Relaxed structures from a DFT study of RuO(CH2CHCHCH2) adsorbed on Ru(10-11)

They can include metastable forms and reference structures, such as a clean host or a free molecule. Learned potentials proposed many of the starting structures, and made any amorphous part.

A slab (C4H6ORu57), relaxed in rev-vdW-DF2 with the first 28 atoms held:
68
Lattice="9.7555 0 0 -4.8777 9.4871 0 0 0 25" pbc="T T F"
Ru 3.493 0 6
Ru 8.371 1.355 6
Ru 3.493 2.711 6
Ru -1.385 4.066 6
Ru 3.493 5.421 6
Ru -1.385 6.777 6
Ru 3.493 8.132 6
Ru 0.866 0 6.343
Ru 5.743 1.355 6.343
Ru 0.866 2.711 6.343
Ru 5.744 4.066 6.343
Ru 0.866 5.421 6.343
Ru 5.744 6.777 6.343
Ru 0.866 8.132 6.343
Ru 7.241 0 8.058
Ru 2.363 1.355 8.058
Ru 7.241 2.711 8.058
Ru 2.363 4.066 8.058
Ru -2.515 5.421 8.058
Ru 2.363 6.777 8.058
Ru -2.515 8.132 8.058
Ru 4.614 0 8.401
Ru -0.264 1.355 8.401
Ru 4.614 2.711 8.401
Ru -0.264 4.066 8.401
Ru 4.614 5.421 8.401
Ru -0.264 6.777 8.401
Ru 4.614 8.132 8.401
Ru 1.245 0.011 10.114
Ru 1.212 2.736 10.144
Ru 6.122 4.064 10.116
Ru 6.099 6.787 10.125
Ru 6.091 1.341 10.152
Ru 1.233 5.429 10.178
Ru 1.243 8.128 10.19
Ru 8.359 0.018 10.463
Ru 3.461 1.371 10.484
Ru 8.338 2.713 10.487
Ru 3.478 4.059 10.458
Ru -1.424 5.441 10.494
Ru 3.485 6.777 10.489
Ru -1.403 8.145 10.484
Ru 5.006 0.014 12.136
Ru 0.134 1.369 12.121
Ru 5.017 2.702 12.119
Ru 0.129 4.06 12.135
Ru 5.022 8.277 12.148
Ru 4.992 5.287 12.15
Ru 0.06 6.78 12.166
Ru 2.36 0.066 12.417
Ru 7.215 1.328 12.424
Ru 2.333 2.742 12.417
Ru 7.23 4.026 12.425
Ru 2.329 5.408 12.571
Ru -2.591 6.8 12.631
Ru 2.375 8.137 12.576
Ru 4.232 6.714 13.881
O 2.259 6.75 14.108
H -0.174 6.374 14.322
C -1.135 6.938 14.289
C -2.304 6.172 14.66
H -1.041 7.951 14.693
H -2.222 5.088 14.837
C -3.47 6.859 15.169
H -3.347 7.933 15.337
C 5.133 6.225 15.736
H 5.15 5.14 15.887
H 4.579 6.79 16.494

A slab (C4H6ORu57), relaxed in rev-vdW-DF2 with the first 28 atoms held:
68
Lattice="9.7555 0 0 -4.8777 9.4871 0 0 0 25" pbc="T T F"
Ru 3.493 0 6
Ru 8.371 1.355 6
Ru 3.493 2.711 6
Ru -1.385 4.066 6
Ru 3.493 5.421 6
Ru -1.385 6.777 6
Ru 3.493 8.132 6
Ru 0.866 0 6.343
Ru 5.743 1.355 6.343
Ru 0.866 2.711 6.343
Ru 5.744 4.066 6.343
Ru 0.866 5.421 6.343
Ru 5.744 6.777 6.343
Ru 0.866 8.132 6.343
Ru 7.241 0 8.058
Ru 2.363 1.355 8.058
Ru 7.241 2.711 8.058
Ru 2.363 4.066 8.058
Ru -2.515 5.421 8.058
Ru 2.363 6.777 8.058
Ru -2.515 8.132 8.058
Ru 4.614 0 8.401
Ru -0.264 1.355 8.401
Ru 4.614 2.711 8.401
Ru -0.264 4.066 8.401
Ru 4.614 5.421 8.401
Ru -0.264 6.777 8.401
Ru 4.614 8.132 8.401
Ru 1.222 2.72 10.125
Ru 1.245 5.433 10.114
Ru 1.213 8.158 10.144
Ru -3.633 9.486 10.115
Ru 6.111 1.363 10.178
Ru 6.12 4.062 10.19
Ru 6.091 6.762 10.152
Ru 3.454 1.375 10.494
Ru -1.393 2.712 10.489
Ru 3.474 4.079 10.484
Ru -1.397 5.44 10.463
Ru 3.461 6.792 10.484
Ru -1.417 8.134 10.487
Ru 3.478 9.48 10.458
Ru 0.144 4.211 12.148
Ru 5.007 5.436 12.136
Ru 0.134 6.79 12.121
Ru 5.017 8.123 12.119
Ru 0.128 9.482 12.135
Ru 0.116 1.222 12.15
Ru 4.938 2.713 12.166
Ru 2.36 5.488 12.416
Ru -2.54 6.749 12.424
Ru 2.333 8.163 12.417
Ru -2.526 9.447 12.425
Ru 7.207 1.343 12.571
Ru 2.287 2.735 12.633
Ru 7.253 4.072 12.576
Ru -0.645 2.649 13.88
O 7.138 2.684 14.109
H 4.712 2.309 14.321
C 3.75 2.873 14.287
C 2.581 2.108 14.661
H 3.845 3.885 14.69
H 2.661 1.024 14.84
C 1.417 2.8 15.165
H 1.541 3.875 15.33
C 0.262 2.171 15.734
H 0.279 1.087 15.89
H -0.289 2.739 16.492

A slab (C4H6ORu57), relaxed in rev-vdW-DF2 with the first 28 atoms held:
68
Lattice="9.7555 0 0 -4.8777 9.4871 0 0 0 25" pbc="T T F"
Ru 3.493 0 6
Ru 8.371 1.355 6
Ru 3.493 2.711 6
Ru -1.385 4.066 6
Ru 3.493 5.421 6
Ru -1.385 6.777 6
Ru 3.493 8.132 6
Ru 0.866 0 6.343
Ru 5.743 1.355 6.343
Ru 0.866 2.711 6.343
Ru 5.744 4.066 6.343
Ru 0.866 5.421 6.343
Ru 5.744 6.777 6.343
Ru 0.866 8.132 6.343
Ru 7.241 0 8.058
Ru 2.363 1.355 8.058
Ru 7.241 2.711 8.058
Ru 2.363 4.066 8.058
Ru -2.515 5.421 8.058
Ru 2.363 6.777 8.058
Ru -2.515 8.132 8.058
Ru 4.614 0 8.401
Ru -0.264 1.355 8.401
Ru 4.614 2.711 8.401
Ru -0.264 4.066 8.401
Ru 4.614 5.421 8.401
Ru -0.264 6.777 8.401
Ru 4.614 8.132 8.401
Ru 1.254 0.014 10.128
Ru 1.219 2.727 10.143
Ru 6.108 4.066 10.129
Ru 6.095 1.347 10.151
Ru 1.228 5.431 10.169
Ru 6.101 6.784 10.161
Ru 1.255 8.141 10.157
Ru 8.369 0.018 10.459
Ru 3.463 1.371 10.493
Ru 8.343 2.715 10.484
Ru 3.477 4.064 10.471
Ru -1.43 5.445 10.491
Ru 3.49 6.776 10.489
Ru -1.398 8.146 10.464
Ru 5.027 0.022 12.116
Ru 0.141 1.358 12.119
Ru 5.02 2.71 12.127
Ru 0.099 4.061 12.136
Ru 0.087 6.777 12.111
Ru 4.981 5.332 12.19
Ru 4.991 8.258 12.164
Ru 7.224 1.335 12.425
Ru 2.327 2.742 12.423
Ru 7.221 4.036 12.427
Ru 2.381 0.039 12.465
Ru 2.293 5.374 12.542
Ru -2.515 6.787 12.558
Ru 2.361 8.123 12.563
Ru 4.079 6.744 13.928
O 2.091 6.735 14.048
C -1.842 8.034 14.237
H -2.178 9.104 14.435
H -0.774 7.927 14.466
C -2.752 7.035 14.745
H -2.326 6.113 15.157
C 5.695 7.429 15.261
H -4.219 8.51 15.359
C 4.801 6.554 15.933
H 5.089 5.513 16.117
H 4.059 6.967 16.622

A slab (C4H6ORu57), relaxed in rev-vdW-DF2 with the first 28 atoms held:
68
Lattice="9.7555 0 0 -4.8777 9.4871 0 0 0 25" pbc="T T F"
Ru 3.493 0 6
Ru 8.371 1.355 6
Ru 3.493 2.711 6
Ru -1.385 4.066 6
Ru 3.493 5.421 6
Ru -1.385 6.777 6
Ru 3.493 8.132 6
Ru 0.866 0 6.343
Ru 5.743 1.355 6.343
Ru 0.866 2.711 6.343
Ru 5.744 4.066 6.343
Ru 0.866 5.421 6.343
Ru 5.744 6.777 6.343
Ru 0.866 8.132 6.343
Ru 7.241 0 8.058
Ru 2.363 1.355 8.058
Ru 7.241 2.711 8.058
Ru 2.363 4.066 8.058
Ru -2.515 5.421 8.058
Ru 2.363 6.777 8.058
Ru -2.515 8.132 8.058
Ru 4.614 0 8.401
Ru -0.264 1.355 8.401
Ru 4.614 2.711 8.401
Ru -0.264 4.066 8.401
Ru 4.614 5.421 8.401
Ru -0.264 6.777 8.401
Ru 4.614 8.132 8.401
Ru 1.231 0.022 10.131
Ru 6.083 1.358 10.147
Ru 6.119 4.067 10.122
Ru 1.211 5.433 10.139
Ru 6.115 6.77 10.142
Ru 1.216 2.717 10.151
Ru 1.229 8.13 10.154
Ru 3.47 1.353 10.502
Ru -1.398 2.725 10.492
Ru 3.466 4.076 10.474
Ru -1.396 5.414 10.491
Ru 3.489 6.79 10.495
Ru -1.414 8.142 10.487
Ru 3.471 9.478 10.485
Ru 0.094 1.358 12.124
Ru 5.021 2.719 12.132
Ru 0.094 6.81 12.129
Ru 0.155 9.476 12.15
Ru 0.119 4.072 12.192
Ru 4.989 5.383 12.16
Ru 5.036 8.19 12.155
Ru 2.372 0.069 12.43
Ru 7.203 1.359 12.417
Ru 2.36 2.696 12.445
Ru 7.212 4.057 12.423
Ru 2.333 5.395 12.483
Ru -2.557 6.801 12.505
Ru 2.377 8.142 12.49
O 5.848 7.592 13.892
C 1.525 4.134 14.091
Ru 4.048 6.65 14.05
H 0.415 4.1 14.306
H 1.946 3.121 14.403
C 2.195 5.247 14.828
H 4.009 4.107 15.178
H 1.535 6.004 15.259
C 3.497 5.052 15.398
C 4.179 6.079 16.105
H 5.175 5.874 16.5
H 3.615 6.859 16.633

A slab (C4H6ORu57), relaxed in rev-vdW-DF2 with the first 28 atoms held:
68
Lattice="9.7555 0 0 -4.8777 9.4871 0 0 0 25" pbc="T T F"
Ru 3.493 0 6
Ru 8.371 1.355 6
Ru 3.493 2.711 6
Ru -1.385 4.066 6
Ru 3.493 5.421 6
Ru -1.385 6.777 6
Ru 3.493 8.132 6
Ru 0.866 0 6.343
Ru 5.743 1.355 6.343
Ru 0.866 2.711 6.343
Ru 5.744 4.066 6.343
Ru 0.866 5.421 6.343
Ru 5.744 6.777 6.343
Ru 0.866 8.132 6.343
Ru 7.241 0 8.058
Ru 2.363 1.355 8.058
Ru 7.241 2.711 8.058
Ru 2.363 4.066 8.058
Ru -2.515 5.421 8.058
Ru 2.363 6.777 8.058
Ru -2.515 8.132 8.058
Ru 4.614 0 8.401
Ru -0.264 1.355 8.401
Ru 4.614 2.711 8.401
Ru -0.264 4.066 8.401
Ru 4.614 5.421 8.401
Ru -0.264 6.777 8.401
Ru 4.614 8.132 8.401
Ru 1.206 0 10.138
Ru 6.081 1.363 10.145
Ru 1.216 2.726 10.145
Ru 1.241 5.426 10.13
Ru 6.11 6.784 10.148
Ru 1.229 8.131 10.137
Ru 6.103 4.076 10.164
Ru 8.349 0.011 10.478
Ru 3.461 1.353 10.474
Ru 8.353 2.724 10.489
Ru 3.473 4.072 10.478
Ru -1.408 5.427 10.49
Ru 3.494 6.759 10.501
Ru -1.398 8.124 10.479
Ru 0.128 1.373 12.143
Ru 5.005 2.674 12.118
Ru 5 8.167 12.133
Ru 0.132 9.474 12.135
Ru 0.144 4.032 12.213
Ru 0.155 6.822 12.203
Ru 5.032 5.431 12.259
Ru 2.327 0.022 12.409
Ru 7.21 1.34 12.416
Ru 2.362 2.668 12.411
Ru 2.366 8.195 12.418
Ru 7.231 3.928 12.5
Ru 2.396 5.437 12.465
Ru -2.509 6.928 12.482
O 0.691 5.441 13.713
Ru -1.316 5.459 14.004
C 4.054 5.017 14.233
C 5.322 5.671 14.433
H 3.988 3.962 14.524
H 3.176 5.616 14.55
H 5.298 6.738 14.69
C 6.479 4.936 14.969
H 6.338 3.852 15.071
C -2.321 5.567 15.833
H -2.488 6.606 16.136
H -1.793 4.948 16.568
